Relaxed structures from a DFT study of an adatom of Si on free-standing monolayer h-BN

They can include metastable forms and reference structures, such as a clean host or a free molecule. Learned potentials proposed many of the starting structures, and made any amorphous part.

A slab (B81N81Si, charge +1, net moment 1 μB), relaxed in HSE06:
163
Lattice="22.4557 0 0 -11.2278 19.4472 0 0 0 16" pbc="T T F"
N 2.504 1.436 6.949
B 1.275 2.167 6.937
N 1.256 3.597 6.938
N 3.751 3.597 6.943
B 2.51 4.322 6.94
B 3.743 15.115 6.949
N 3.746 16.56 6.94
N 6.241 16.557 6.944
B 4.987 17.276 6.935
N 7.478 18.714 6.888
B 2.511 -0.001 7.008
N 0.014 1.439 6.966
N 4.997 1.435 6.975
N 7.491 1.435 7.01
N 9.985 1.434 7.036
N 12.479 1.434 7.048
B 3.759 2.16 6.952
B 6.248 2.157 6.991
B 8.738 2.156 7.029
N 6.244 3.596 6.992
N 8.738 3.595 7.04
B 0.016 4.322 6.99
B 5.002 4.319 6.969
B 7.493 4.317 7.02
N 0.005 5.753 6.988
N 2.502 5.757 6.951
N 4.997 5.757 6.977
N 7.491 5.756 7.027
B -1.242 6.477 7.025
B 1.257 6.479 6.964
B 3.752 6.479 6.965
B 6.245 6.478 7.005
N -1.244 7.911 7.005
N 1.252 7.915 6.966
N 3.748 7.917 6.973
N 6.243 7.917 7.011
B -2.492 8.636 7.02
B 0.005 8.636 6.979
B 2.501 8.637 6.967
B 4.997 8.637 6.992
B 7.49 8.636 7.036
N -4.988 10.074 7.036
N -2.493 10.073 7.001
N 0.003 10.074 6.971
N 2.499 10.076 6.967
N 4.995 10.077 6.993
N 7.49 10.077 7.039
B -3.741 10.796 7.012
B -1.245 10.796 6.98
B 1.251 10.796 6.964
B 3.747 10.796 6.975
B 6.242 10.795 7.013
B 16.22 10.796 7.048
N -6.237 12.238 7.043
N -3.741 12.236 7.003
N -1.245 12.236 6.973
N 1.251 12.236 6.959
N 3.746 12.237 6.97
N 6.242 12.238 7.008
B -4.988 12.957 7.021
B -2.493 12.957 6.986
B 0.002 12.957 6.963
B 2.497 12.956 6.959
B 4.993 12.954 6.981
B 7.488 12.952 7.035
N -4.99 14.399 7.02
N -2.494 14.398 6.985
N 0.003 14.398 6.964
N 2.499 14.398 6.952
N 4.994 14.397 6.966
N 7.489 14.399 7.028
B -6.235 15.118 7.043
B -3.74 15.118 7.002
B -1.246 15.118 6.977
B 1.249 15.117 6.959
B 6.238 15.11 6.98
N -6.238 16.561 7.035
N -3.741 16.56 7.003
N -1.245 16.559 6.986
N 1.251 16.559 6.967
B -4.986 17.28 7.012
B -2.492 17.28 6.998
B 0.001 17.279 6.987
B 2.494 17.279 6.964
B 7.478 17.263 6.967
N -7.483 18.723 7.015
N -4.987 18.721 7.003
N -2.492 18.72 7.008
N 0.003 18.72 7.008
N 2.498 18.721 6.992
N 4.991 18.721 6.955
B -6.228 19.443 6.995
B -3.737 19.442 7.006
B -1.245 19.441 7.018
B 1.247 19.441 7.017
B 3.737 19.441 7.002
B 6.222 19.439 6.974
B 8.691 19.412 7.04
B 0.038 0.013 7.099
N 14.975 1.434 7.054
N 17.474 1.429 7.11
B -1.208 2.174 7.095
B 11.23 2.155 7.054
B 13.721 2.156 7.068
B 16.211 2.157 7.102
N -1.24 3.59 7.07
N 11.232 3.595 7.073
N 13.727 3.594 7.098
N 16.222 3.591 7.139
B -2.491 4.32 7.125
B 9.984 4.316 7.063
B 12.476 4.316 7.092
B 14.968 4.317 7.119
N -2.49 5.748 7.085
N 9.985 5.756 7.072
N 12.479 5.755 7.099
N 14.974 5.753 7.116
N 17.47 5.75 7.121
B -3.741 6.476 7.09
B 8.738 6.476 7.053
B 11.231 6.476 7.087
B 13.724 6.476 7.104
B 16.218 6.476 7.107
N -3.739 7.911 7.055
N 8.737 7.917 7.058
N 11.232 7.916 7.088
N 13.726 7.915 7.094
N 16.221 7.913 7.082
B 9.984 8.635 7.076
B 12.478 8.636 7.091
B 14.972 8.636 7.081
B 17.467 8.636 7.057
N 9.984 10.077 7.08
N 12.478 10.077 7.089
N 14.973 10.076 7.069
B 8.736 10.794 7.063
B 11.231 10.794 7.091
B 13.725 10.796 7.08
N 8.736 12.238 7.069
N 11.23 12.239 7.103
N 13.724 12.239 7.084
B 9.983 12.952 7.099
B 12.478 12.954 7.104
B 14.973 12.957 7.066
N -7.486 14.401 7.072
N 9.981 14.401 7.125
N 12.475 14.401 7.124
B -8.73 15.116 7.104
B 8.733 15.108 7.085
B 11.23 15.11 7.149
N -8.735 16.564 7.104
N 8.734 16.565 7.1
B -9.972 17.277 7.137
B -7.479 17.281 7.051
N -9.979 18.725 7.083
B 18.69 2.164 7.214
N 18.72 3.586 7.193
B 17.461 4.318 7.151
N 11.225 16.566 7.195
B 9.979 17.252 7.211
N 19.983 1.409 7.303
N 9.971 18.747 7.298
Si 20.647 0.411 9.112

A slab (B81N81Si, charge +1, net moment 1 μB), relaxed in HSE06:
163
Lattice="22.4557 0 0 -11.2278 19.4472 0 0 0 16" pbc="T T F"
N 12.47 1.444 6.949
N 14.964 1.444 6.939
N 17.457 1.445 6.94
B 13.713 2.166 6.938
B 16.203 2.169 6.926
B 18.687 2.176 6.939
N 13.717 3.605 6.933
N 16.211 3.606 6.913
N 18.706 3.607 6.942
B 14.96 4.328 6.924
B 17.451 4.331 6.927
N 14.964 5.766 6.932
N 17.459 5.766 6.939
B 16.209 6.488 6.937
N 16.213 7.926 6.947
N -6.242 12.246 6.943
B -4.993 12.965 6.938
N -7.489 14.407 6.933
N -4.994 14.407 6.922
B -6.239 15.125 6.913
B -3.744 15.127 6.93
N -8.737 16.566 6.918
N -6.242 16.569 6.899
N -3.746 16.569 6.925
B -7.482 17.285 6.9
B -4.99 17.288 6.917
B -2.496 17.289 6.942
N -9.974 18.724 6.881
N -7.487 18.731 6.923
N -4.993 18.73 6.94
N -2.498 18.73 6.95
B 2.51 0.002 6.958
B 4.996 0.004 6.961
B 7.486 0.004 6.959
B 9.978 0.003 6.958
B 12.47 0.004 6.96
B 14.961 0.005 6.972
B 17.45 0.008 7.006
N 4.985 1.443 7.021
N 7.481 1.444 6.989
N 9.976 1.444 6.967
N 19.947 1.448 6.977
B 6.239 2.165 7.026
B 8.731 2.165 6.99
B 11.222 2.165 6.961
N 8.728 3.604 7.015
N 11.223 3.605 6.97
B 9.976 4.326 7.001
B 12.468 4.326 6.955
B 19.946 4.332 7.009
N -2.5 5.762 7.013
N 9.976 5.765 7.021
N 12.47 5.766 6.967
B 11.223 6.486 7.001
B 13.715 6.487 6.953
B 18.704 6.488 6.973
N -3.747 7.924 6.977
N 11.223 7.926 7.017
N 13.718 7.926 6.966
B -2.5 8.645 7.008
B 12.47 8.645 6.996
B 14.964 8.646 6.956
B 17.46 8.646 6.958
N -4.994 10.085 6.957
N -2.498 10.084 6.998
N 12.471 10.086 7.006
N 14.966 10.086 6.96
B -3.746 10.805 6.969
B -1.25 10.805 7.021
B 11.224 10.803 7.045
B 13.718 10.804 6.981
B 16.214 10.805 6.952
N -3.746 12.246 6.956
N -1.25 12.245 7.003
N 13.718 12.247 6.979
B -2.497 12.966 6.969
B -0.002 12.966 7.023
B 12.472 12.961 7.014
B 14.968 12.963 6.95
N -2.498 14.407 6.953
N -0.002 14.407 7.003
N 12.471 14.409 7.009
B -1.249 15.127 6.97
B 1.245 15.128 7.02
B 13.723 15.119 6.953
N -1.25 16.568 6.958
N 1.246 16.569 6.998
N 3.743 16.571 7.049
B -9.974 17.273 6.953
B -0.003 17.289 6.971
B 2.491 17.289 7.007
N -0.003 18.73 6.96
N 2.492 18.73 6.977
N 4.988 18.732 7.01
B -11.186 19.422 7.044
B 19.923 0.022 7.108
N 2.487 1.438 7.104
B 3.75 2.166 7.09
B 21.17 2.183 7.111
N -1.255 3.598 7.095
N 3.739 3.6 7.143
N 6.234 3.603 7.069
B 4.993 4.326 7.116
B 7.484 4.325 7.055
N -0.005 5.757 7.132
N 4.987 5.762 7.134
N 7.481 5.764 7.079
B -1.254 6.486 7.067
B 1.246 6.485 7.145
B 3.743 6.485 7.149
B 6.237 6.485 7.113
B 8.73 6.485 7.059
N -1.251 7.921 7.053
N 1.244 7.92 7.123
N 3.739 7.923 7.143
N 6.235 7.924 7.123
N 8.729 7.925 7.077
B -0.003 8.645 7.082
B 2.493 8.645 7.129
B 4.988 8.645 7.134
B 7.483 8.645 7.107
B 9.977 8.645 7.055
N -0.003 10.083 7.062
N 2.492 10.084 7.113
N 4.988 10.085 7.133
N 7.483 10.086 7.119
N 9.977 10.086 7.072
B 1.245 10.805 7.08
B 3.74 10.806 7.121
B 6.235 10.805 7.131
B 8.73 10.803 7.105
N 1.246 12.246 7.062
N 3.741 12.247 7.111
N 6.237 12.248 7.136
N 8.731 12.248 7.123
N 11.224 12.247 7.057
B 2.493 12.967 7.079
B 4.988 12.966 7.123
B 7.483 12.964 7.14
B 9.978 12.961 7.104
N 2.495 14.408 7.06
N 4.991 14.41 7.117
N 9.98 14.41 7.131
B 3.74 15.128 7.077
B 6.235 15.126 7.137
B 11.227 15.117 7.078
N 6.24 16.573 7.124
N 11.226 16.575 7.095
B 4.984 17.29 7.062
N 7.485 18.735 7.091
B 1.272 2.172 7.224
N 1.241 3.594 7.218
B -0.004 4.328 7.159
B 2.5 4.326 7.177
N 2.491 5.759 7.166
N 7.486 14.411 7.156
B 8.731 15.119 7.166
N 8.736 16.575 7.208
B 7.478 17.287 7.152
B 9.983 17.26 7.215
N -0.021 1.417 7.313
N 9.99 18.756 7.306
Si 21.77 0.406 9.119

A slab (B81N81Si), relaxed in HSE06:
163
Lattice="22.4557 0 0 -11.2278 19.4472 0 0 0 16" pbc="T T F"
N 0 10.084 6.744
B -1.248 10.804 6.742
B 1.247 10.804 6.743
N -1.248 12.245 6.735
N 1.247 12.245 6.735
B -2.496 12.965 6.746
B -0.001 12.965 6.734
B 2.495 12.965 6.747
N -2.496 14.406 6.75
N 0 14.406 6.736
B -1.248 15.126 6.746
B 1.247 15.126 6.747
B 7.485 0.001 6.823
B 9.979 0.001 6.79
B 12.474 0.001 6.791
B 14.967 0.001 6.827
N 7.486 1.441 6.835
N 9.98 1.441 6.803
N 12.475 1.441 6.804
N 14.97 1.441 6.84
B 8.732 2.161 6.82
B 11.227 2.161 6.806
B 13.722 2.162 6.823
N 8.733 3.602 6.825
N 11.228 3.602 6.815
N 13.723 3.602 6.828
B 7.484 4.321 6.835
B 9.979 4.322 6.819
B 12.475 4.322 6.821
B 14.97 4.322 6.841
N -2.495 5.761 6.843
N 0 5.764 6.838
N 2.496 5.764 6.836
N 4.99 5.763 6.832
N 7.485 5.763 6.825
N 9.98 5.763 6.821
N 12.475 5.762 6.822
N 14.97 5.762 6.829
N 17.466 5.761 6.84
B -3.742 6.482 6.824
B -1.246 6.482 6.818
B 1.248 6.483 6.816
B 3.743 6.482 6.818
B 6.237 6.482 6.82
B 8.732 6.482 6.821
B 11.227 6.482 6.823
B 13.723 6.483 6.823
B 16.218 6.482 6.824
N -3.743 7.922 6.792
N -1.248 7.923 6.779
N 1.248 7.924 6.778
N 3.743 7.924 6.789
N 6.238 7.923 6.805
N 8.733 7.923 6.82
N 11.228 7.923 6.826
N 13.723 7.923 6.82
N 16.218 7.923 6.807
B -4.99 8.643 6.791
B -2.495 8.643 6.773
B 0 8.643 6.765
B 2.495 8.643 6.772
B 4.99 8.643 6.79
B 7.485 8.643 6.811
B 9.98 8.643 6.827
B 12.475 8.643 6.828
B 14.97 8.644 6.812
N -4.991 10.084 6.779
N -2.496 10.084 6.754
N 2.495 10.084 6.754
N 4.99 10.084 6.779
N 7.485 10.084 6.812
N 9.98 10.084 6.838
N 12.475 10.084 6.839
N 14.97 10.084 6.812
B -6.238 10.805 6.797
B -3.743 10.804 6.762
B 3.742 10.804 6.763
B 6.237 10.803 6.797
B 8.732 10.803 6.833
B 13.722 10.805 6.834
N -6.239 12.245 6.801
N -3.743 12.245 6.758
N 3.743 12.245 6.759
N 6.237 12.244 6.801
B -7.486 12.966 6.837
B -4.991 12.966 6.782
B 4.989 12.964 6.783
B 7.484 12.962 6.836
N -4.991 14.406 6.79
N 2.495 14.406 6.751
N 4.99 14.405 6.792
B -6.238 15.127 6.832
B -3.743 15.127 6.774
B 3.741 15.125 6.776
B 6.236 15.123 6.833
N -3.742 16.566 6.787
N -1.248 16.567 6.757
N 1.247 16.567 6.758
N 3.742 16.566 6.79
B -4.99 17.288 6.826
B -2.496 17.287 6.777
B -0.001 17.287 6.762
B 2.493 17.287 6.779
B 4.987 17.286 6.83
N -4.989 18.727 6.844
N -2.495 18.727 6.793
N 0 18.727 6.777
N 2.494 18.727 6.795
N 4.987 18.727 6.847
B 4.991 0.001 6.898
B 17.456 0.002 6.909
N 4.992 1.441 6.911
N 17.465 1.441 6.931
B 6.236 2.161 6.867
B 16.216 2.162 6.879
N -1.247 3.603 6.942
N 1.25 3.607 6.934
N 3.744 3.603 6.908
N 6.238 3.602 6.858
N 16.218 3.601 6.869
N 18.713 3.6 6.928
B -2.492 4.321 6.903
B 0.004 4.323 6.904
B 2.496 4.323 6.891
B 4.989 4.321 6.865
B 17.466 4.321 6.878
B 11.228 10.804 6.853
N 8.733 12.245 6.852
N 11.227 12.245 6.884
N 13.722 12.246 6.853
B 9.98 12.963 6.893
B 12.475 12.966 6.893
N -7.487 14.407 6.858
N 7.484 14.403 6.855
N 9.979 14.405 6.944
N 12.474 14.406 6.943
B -8.732 15.129 6.918
B 8.729 15.117 6.917
N -6.237 16.566 6.851
N 6.236 16.565 6.857
B -7.483 17.29 6.916
B 7.478 17.282 6.927
N -7.48 18.727 6.943
B 3.74 2.16 6.96
B 18.711 2.163 6.989
B 11.228 15.123 7.002
N -8.731 16.566 6.955
N 8.726 16.56 6.96
N 7.477 18.725 6.956
B 19.925 0.006 7.104
N 2.5 1.444 7.059
N 19.959 1.438 7.107
B -1.227 2.167 7.073
B 1.246 2.166 7.054
N 11.224 16.566 7.117
B -9.965 17.302 7.082
B 9.967 17.254 7.11
B -8.729 19.444 7.059
N 0.005 1.467 7.171
N -9.955 18.719 7.177
N 9.955 18.713 7.299
B 0.043 0.027 7.528
Si 10.265 18.888 9.266

A slab (B81N81Si), relaxed in HSE06:
163
Lattice="22.4557 0 0 -11.2278 19.4472 0 0 0 16" pbc="T T F"
B 0.001 4.326 6.822
N -2.496 5.765 6.816
N 0.001 5.766 6.789
N 2.497 5.765 6.842
B -3.743 6.483 6.821
B -1.247 6.484 6.788
B 1.249 6.485 6.803
N -3.743 7.924 6.793
N -1.247 7.925 6.775
N 1.248 7.925 6.791
N 3.744 7.924 6.834
N 13.724 7.92 6.835
N 16.219 7.921 6.817
B -4.99 8.643 6.8
B -2.495 8.645 6.783
B 0.001 8.645 6.783
B 2.496 8.645 6.812
B 4.991 8.643 6.845
B 9.98 8.641 6.846
B 12.476 8.641 6.831
B 14.971 8.641 6.817
N -4.99 10.084 6.798
N -2.495 10.086 6.789
N 0 10.086 6.794
N 2.496 10.086 6.817
N 4.991 10.084 6.84
N 7.485 10.082 6.842
N 9.98 10.081 6.825
N 12.476 10.081 6.811
N 14.971 10.082 6.806
B -6.238 10.804 6.81
B -3.743 10.805 6.805
B -1.247 10.806 6.803
B 1.248 10.806 6.817
B 3.743 10.805 6.839
B 6.238 10.803 6.848
B 8.733 10.802 6.835
B 11.228 10.802 6.814
B 13.723 10.802 6.81
N -6.238 12.245 6.834
N -3.743 12.246 6.835
N -1.248 12.247 6.835
N 1.248 12.247 6.847
N 8.732 12.242 6.844
N 11.228 12.242 6.815
N 13.724 12.242 6.823
B 9.98 12.962 6.841
B 12.476 12.962 6.83
N 0.001 1.479 6.937
N -1.25 3.61 6.852
N 1.252 3.61 6.859
N 18.717 3.598 6.939
B -2.495 4.325 6.867
B 2.496 4.325 6.887
B 12.476 4.32 6.946
B 14.973 4.32 6.937
B 17.469 4.319 6.92
N 4.989 5.76 6.901
N 7.485 5.76 6.924
N 9.98 5.76 6.918
N 12.476 5.76 6.902
N 14.972 5.76 6.885
N 17.467 5.76 6.859
B 3.744 6.483 6.859
B 6.237 6.48 6.896
B 8.732 6.48 6.902
B 11.228 6.48 6.889
B 13.724 6.48 6.873
B 16.219 6.48 6.852
N 6.238 7.921 6.863
N 8.733 7.92 6.865
N 11.228 7.92 6.851
B 7.485 8.641 6.856
N 3.743 12.246 6.865
N 6.238 12.244 6.867
B -7.486 12.964 6.851
B -4.991 12.965 6.86
B -2.495 12.966 6.857
B 0 12.967 6.861
B 2.496 12.966 6.877
B 4.991 12.965 6.889
B 7.486 12.963 6.877
N -7.486 14.404 6.907
N -4.991 14.406 6.916
N -2.496 14.407 6.906
N 0 14.407 6.905
N 2.496 14.407 6.92
N 4.992 14.406 6.937
N 7.486 14.404 6.927
N 9.979 14.401 6.873
N 12.477 14.401 6.865
B -3.744 15.126 6.941
B -1.248 15.126 6.928
B 1.248 15.126 6.934
B 8.734 15.121 6.946
B 11.228 15.121 6.881
B 13.721 15.121 6.933
N 11.228 16.552 6.943
B 9.98 0 7.021
B 12.476 0 7.016
B 14.973 0 7.042
N 7.483 1.44 7.047
N 9.98 1.44 7.018
N 12.477 1.44 7.01
N 14.974 1.44 7.028
B -1.24 2.174 6.955
B 1.242 2.174 6.958
B 6.235 2.16 7.046
B 8.732 2.16 7.019
B 11.228 2.16 7
B 13.725 2.16 7.001
B 16.222 2.161 7.023
B 18.721 2.16 7.043
N 3.74 3.598 6.964
N 6.236 3.6 6.997
N 8.732 3.6 6.988
N 11.228 3.6 6.972
N 13.725 3.6 6.964
N 16.221 3.6 6.964
B 4.988 4.319 6.954
B 7.484 4.32 6.97
B 9.98 4.32 6.959
B -6.239 15.124 6.954
B 3.744 15.126 6.955
B 6.24 15.124 6.971
N -8.734 16.561 7.042
N -6.24 16.565 7.034
N -3.744 16.566 6.996
N -1.248 16.567 6.972
N 1.249 16.567 6.975
N 3.745 16.566 7.002
N 6.241 16.565 7.043
B -4.992 17.285 7.04
B -2.496 17.286 7.001
B 0 17.287 6.987
B 2.497 17.286 7.002
B 4.992 17.286 7.043
N -2.496 18.727 7.029
N 0 18.727 7.011
N 2.497 18.727 7.023
B 4.989 0 7.111
B 7.484 0 7.052
B 17.468 0.001 7.103
N 2.485 1.437 7.115
N 4.986 1.44 7.089
N 17.471 1.44 7.073
N 19.972 1.437 7.11
B 3.736 2.159 7.058
N 8.734 16.561 7.051
B -7.488 17.281 7.092
B 7.488 17.281 7.098
B 9.986 17.263 7.121
B 12.47 17.266 7.115
N -4.993 18.726 7.075
N 4.994 18.727 7.069
B 2.499 0.001 7.226
B 19.957 0.003 7.225
N -7.489 18.725 7.164
N 7.49 18.725 7.163
N -9.988 18.702 7.339
N 9.988 18.702 7.345
B 0.002 0.107 7.403
Si 11.191 18.695 9.225

A slab (B81N81Si, charge -1, net moment 1 μB), relaxed in HSE06:
163
Lattice="22.4557 0 0 -11.2278 19.4472 0 0 0 16" pbc="T T F"
N -3.743 7.922 6.732
N -1.249 7.923 6.721
N 1.246 7.923 6.722
N 3.741 7.923 6.733
N 6.236 7.922 6.747
N 16.217 7.922 6.748
B -4.99 8.641 6.728
B -2.496 8.641 6.713
B -0.002 8.641 6.709
B 2.492 8.641 6.718
B 4.987 8.642 6.735
B 14.97 8.643 6.747
N -4.991 10.083 6.706
N -2.496 10.083 6.689
N -0.002 10.083 6.689
N 2.493 10.083 6.704
N 4.988 10.083 6.729
N 14.969 10.084 6.733
B -6.239 10.805 6.715
B -3.744 10.803 6.691
B -1.249 10.803 6.684
B 1.246 10.803 6.694
B 3.74 10.803 6.718
B 6.235 10.804 6.747
B 13.722 10.808 6.748
N -6.239 12.244 6.709
N -3.744 12.244 6.682
N -1.249 12.244 6.677
N 1.245 12.244 6.693
N 3.74 12.243 6.724
B -7.488 12.969 6.736
B -4.992 12.966 6.696
B -2.497 12.964 6.68
B -0.002 12.964 6.688
B 2.493 12.964 6.715
N -7.486 14.406 6.75
N -4.991 14.404 6.701
N -2.496 14.404 6.684
N -0.002 14.404 6.696
N 2.492 14.404 6.729
B -6.241 15.128 6.736
B -3.745 15.126 6.698
B -1.25 15.125 6.696
B 1.246 15.125 6.721
N -3.743 16.565 6.714
N -1.249 16.565 6.711
N 1.245 16.564 6.739
B -4.994 17.286 6.748
B -2.498 17.285 6.72
B -0.002 17.285 6.733
N -2.496 18.725 6.739
B 9.978 -0.002 6.751
B 12.474 -0.002 6.778
N 7.483 1.439 6.779
N 9.979 1.439 6.765
N 12.474 1.439 6.789
N 14.969 1.439 6.84
B 6.229 2.157 6.813
B 8.728 2.158 6.773
B 11.227 2.159 6.779
B 13.725 2.158 6.813
N 6.236 3.6 6.804
N 8.731 3.6 6.777
N 11.227 3.6 6.783
N 13.722 3.6 6.808
N 16.218 3.6 6.845
B 2.488 4.316 6.846
B 4.982 4.317 6.813
B 7.48 4.319 6.783
B 9.978 4.32 6.777
B 12.476 4.32 6.791
B 14.974 4.318 6.815
B 17.471 4.316 6.84
N -2.495 5.761 6.788
N -0.001 5.764 6.787
N 2.493 5.763 6.782
N 4.988 5.761 6.775
N 7.483 5.761 6.77
N 9.979 5.761 6.774
N 12.475 5.761 6.782
N 14.97 5.761 6.79
N 17.466 5.761 6.793
B -3.74 6.478 6.771
B -1.247 6.478 6.764
B 1.245 6.479 6.762
B 3.738 6.479 6.762
B 6.233 6.48 6.763
B 8.73 6.481 6.768
B 11.227 6.482 6.774
B 13.724 6.481 6.778
B 16.22 6.48 6.777
N 8.731 7.923 6.761
N 11.227 7.923 6.768
N 13.722 7.923 6.762
B 7.483 8.643 6.753
B 9.979 8.645 6.766
B 12.475 8.645 6.763
N 7.483 10.083 6.754
N 9.979 10.084 6.77
N 12.474 10.084 6.76
B 8.731 10.807 6.772
B 11.226 10.809 6.774
N 6.234 12.243 6.76
N 8.731 12.245 6.792
N 11.226 12.245 6.794
N 13.722 12.246 6.753
B 4.988 12.965 6.753
B 7.483 12.967 6.793
B 9.979 12.972 6.82
B 12.473 12.973 6.792
N 4.986 14.403 6.776
N 7.48 14.402 6.827
N 12.475 14.406 6.83
B -8.736 15.135 6.812
B 3.741 15.125 6.766
B 6.236 15.126 6.824
N -6.236 16.565 6.761
N 3.738 16.564 6.79
B -7.49 17.289 6.835
B 2.494 17.285 6.774
B 4.989 17.285 6.841
N -4.99 18.725 6.773
N -0.002 18.725 6.751
N 2.492 18.725 6.793
B -6.246 19.444 6.836
B -3.748 19.445 6.763
B 3.743 19.445 6.833
N 4.989 1.439 6.858
N 17.464 1.439 6.924
B 3.729 2.153 6.922
B 16.224 2.156 6.871
N -1.247 3.603 6.897
N 1.247 3.605 6.896
N 3.741 3.601 6.862
N 18.713 3.601 6.881
B -2.489 4.315 6.855
B 0 4.316 6.862
N 9.978 14.405 6.873
B 8.73 15.128 6.888
B 11.228 15.139 6.904
N -8.731 16.567 6.86
N 6.231 16.563 6.863
B 7.483 17.285 6.942
N -7.482 18.724 6.878
N 4.984 18.724 6.861
B 6.238 19.443 6.925
N 2.498 1.442 7.036
N 19.959 1.444 7.046
B -1.227 2.154 7.046
B 1.232 2.155 7.038
B 18.724 2.154 6.952
N 8.722 16.558 6.958
N 11.23 16.562 7.008
B -9.976 17.307 7.014
N 7.472 18.722 6.98
B -8.745 19.435 7.027
B 19.947 -0.002 7.13
B 9.974 17.274 7.106
N 0.004 1.464 7.177
N -9.957 18.717 7.16
N 9.959 18.713 7.216
B 0.02 0.007 7.591
Si 10.246 18.858 9.323

A slab (B81N81Si, charge +2), relaxed in rev-vdW-DF2:
163
Lattice="22.5838 0 0 -11.2919 19.5581 0 0 0 16" pbc="T T F"
B 10.037 0.003 7.15
B -1.254 2.236 7.113
N -1.254 3.631 7.114
B -1.255 6.531 7.134
N -3.766 7.967 7.141
N -1.255 7.965 7.121
N 1.257 7.967 7.145
B -2.512 8.697 7.12
B 0.003 8.697 7.123
B 2.516 8.696 7.149
B 17.559 8.696 7.145
N -5.02 10.14 7.129
N -2.51 10.139 7.108
N 0.001 10.139 7.109
N 2.511 10.14 7.132
B -3.766 10.866 7.112
B -1.255 10.867 7.101
B 1.257 10.866 7.114
B 3.767 10.864 7.14
B 16.308 10.864 7.139
N -6.275 12.313 7.131
N -3.765 12.313 7.104
N -1.255 12.313 7.094
N 1.256 12.313 7.104
N 3.766 12.313 7.13
B -5.019 13.036 7.114
B -2.509 13.038 7.096
B 0 13.038 7.095
B 2.51 13.036 7.113
B 5.018 13.031 7.145
B 15.056 13.031 7.147
N -7.53 14.486 7.145
N -5.021 14.488 7.112
N -2.51 14.488 7.096
N 0.001 14.488 7.095
N 2.512 14.488 7.109
N 5.021 14.486 7.141
B -6.27 15.207 7.125
B -3.763 15.211 7.106
B -1.255 15.212 7.098
B 1.254 15.211 7.103
B 3.761 15.207 7.121
N -6.276 16.662 7.127
N -3.765 16.662 7.116
N -1.255 16.662 7.11
N 1.256 16.662 7.112
N 3.767 16.662 7.121
N 6.275 16.658 7.149
B -7.518 17.379 7.139
B -5.013 17.385 7.13
B -2.507 17.386 7.122
B -0.002 17.386 7.119
B 2.504 17.385 7.124
B 5.008 17.379 7.132
N -10.029 18.829 7.117
N -2.509 18.835 7.142
N 0 18.835 7.139
N 2.509 18.836 7.146
N 7.52 18.829 7.11
B -11.237 19.526 7.114
B 8.728 19.526 7.11
B 2.541 0.002 7.173
B 5.034 0.004 7.174
B 7.535 0.003 7.159
B 12.54 0.003 7.153
B 15.04 0.004 7.165
B 17.534 0.002 7.164
N 17.566 1.449 7.244
N 5.021 1.451 7.203
N 7.529 1.451 7.18
N 10.037 1.45 7.17
N 12.545 1.451 7.174
N 15.054 1.451 7.193
B 3.787 2.184 7.234
B 6.285 2.179 7.199
B 8.786 2.177 7.182
B 11.288 2.177 7.179
B 13.79 2.179 7.19
B 16.288 2.184 7.223
N 3.767 3.623 7.241
N 6.276 3.624 7.211
N 8.784 3.623 7.195
N 11.291 3.623 7.192
N 13.799 3.624 7.203
N 16.308 3.623 7.231
N 18.819 3.621 7.244
B 10.037 4.349 7.196
B 0.018 4.372 7.169
B 2.53 4.361 7.231
B 5.033 4.354 7.221
B 7.535 4.351 7.203
B 12.54 4.351 7.198
B 15.042 4.354 7.212
B 17.545 4.361 7.222
B 20.057 4.372 7.165
N -2.512 5.795 7.15
N 0.003 5.795 7.154
N 2.513 5.795 7.198
N 5.022 5.796 7.208
N 7.53 5.796 7.204
N 10.037 5.796 7.2
N 12.545 5.796 7.199
N 15.053 5.796 7.2
N 17.562 5.795 7.189
B 1.266 6.531 7.167
B 3.775 6.526 7.193
B 6.281 6.523 7.2
B 8.785 6.521 7.2
B 11.289 6.521 7.198
B 13.794 6.523 7.194
B 16.3 6.526 7.185
B 18.809 6.531 7.162
N 3.767 7.968 7.172
N 6.275 7.968 7.189
N 8.783 7.967 7.197
N 11.291 7.967 7.196
N 13.799 7.968 7.185
N 16.308 7.968 7.166
B 5.024 8.693 7.174
B 7.531 8.691 7.19
B 10.037 8.689 7.196
B 12.544 8.691 7.188
B 15.051 8.693 7.169
N 5.02 10.14 7.161
N 7.529 10.139 7.185
N 10.037 10.139 7.196
N 12.546 10.139 7.184
N 15.054 10.14 7.158
B 6.275 10.86 7.17
B 8.783 10.857 7.193
B 11.291 10.857 7.193
B 13.8 10.86 7.169
N 6.275 12.312 7.166
N 8.783 12.311 7.198
N 11.291 12.311 7.199
N 13.8 12.312 7.167
B 7.527 13.025 7.184
B 10.037 13.022 7.209
B 12.547 13.025 7.185
N 7.529 14.484 7.188
N 10.037 14.484 7.229
N 12.545 14.484 7.191
B 6.269 15.196 7.161
B 8.78 15.186 7.221
B 11.294 15.186 7.222
B 13.806 15.196 7.165
N -8.784 16.658 7.155
N 8.784 16.66 7.242
N 11.291 16.66 7.245
B 7.514 17.357 7.163
B 12.561 17.357 7.168
N -7.526 18.836 7.16
N -5.018 18.836 7.154
N 5.017 18.836 7.151
N -0.022 1.436 7.329
N 2.509 1.449 7.254
N 20.096 1.436 7.325
B 1.301 2.2 7.299
B 18.774 2.2 7.291
N 1.255 3.621 7.251
B 10.037 17.331 7.291
N 10.037 18.858 7.325
Si 21.326 0.725 8.906
